Relaxed structures from a DFT study of Si3Ge (P-4m2) with Sn on 6.25% of the Ge sites (7.5×10²⁰ cm⁻³); ordered alloy, periodic array of neutral dopants, at the undoped r2SCAN lattice

They can include metastable forms, forms that only their symmetry keeps from distorting, and reference structures, such as a clean host or a free molecule. Many lattices were held, and may come from another functional.

A doped cell (15 Ge, 48 Si and 1 Sn atoms), relaxed in r2SCAN on the undoped crystal's lattice:
64
Lattice="0 0 -10.9852 7.7711 7.7711 5.4926 7.7711 -7.7711 -5.4926" pbc="T T T"
Si 7.771 -5.722 -14.991
Si 5.815 -5.812 -13.697
Si 9.728 -5.812 -13.697
Si 5.815 -3.872 -12.367
Si 9.727 -3.872 -12.367
Ge 3.869 -3.87 -10.983
Ge 7.771 -3.885 -10.981
Sn 0 -0.001 -10.982
Ge 3.915 -0.001 -10.982
Ge 7.771 -0.002 -10.982
Ge 11.627 -0.001 -10.982
Si 7.772 -5.833 -9.587
Si 3.879 -1.94 -9.574
Si 7.771 -1.944 -9.578
Si 11.663 -1.94 -9.574
Si 3.879 1.937 -9.573
Si 7.771 1.94 -9.579
Si 11.663 1.937 -9.574
Si 5.827 -1.946 -8.237
Si 9.715 -1.945 -8.237
Si 5.828 1.942 -8.236
Si 9.715 1.942 -8.237
Si 5.832 -3.894 -6.9
Si 9.71 -3.894 -6.9
Si 1.94 -0.002 -6.888
Si 5.829 -0.002 -6.895
Si 9.713 -0.002 -6.895
Si 13.602 -0.002 -6.888
Si 5.832 3.89 -6.9
Si 9.711 3.89 -6.9
Ge 7.771 -3.857 -5.493
Ge 3.888 -0.003 -5.493
Ge 7.771 -0.003 -5.492
Ge 11.654 -0.002 -5.493
Ge 3.903 3.901 -5.49
Ge 7.771 3.854 -5.493
Si 3.9 -1.958 -4.107
Si 11.642 -1.959 -4.107
Si 7.771 -1.93 -4.088
Si 7.771 1.926 -4.089
Si 3.9 1.954 -4.107
Si 11.642 1.954 -4.106
Si 7.771 5.719 -4.006
Si 1.961 -1.958 -2.776
Si 13.581 -1.958 -2.776
Si 1.961 1.954 -2.776
Si 13.582 1.955 -2.776
Si 5.829 -1.943 -2.745
Si 9.713 -1.943 -2.744
Si 5.83 1.94 -2.744
Si 9.712 1.94 -2.744
Si 5.815 5.809 -2.712
Si 9.727 5.809 -2.712
Si 2.05 -0.001 -1.481
Si 13.493 -0.001 -1.482
Si 5.843 -0.002 -1.4
Si 9.699 -0.002 -1.399
Si 5.815 3.869 -1.382
Si 9.727 3.869 -1.382
Ge 3.868 3.865 0.001
Ge 7.771 3.881 0.004
Ge 11.673 3.866 0.001
Ge 7.772 7.768 0.002
Si 7.771 5.828 1.399
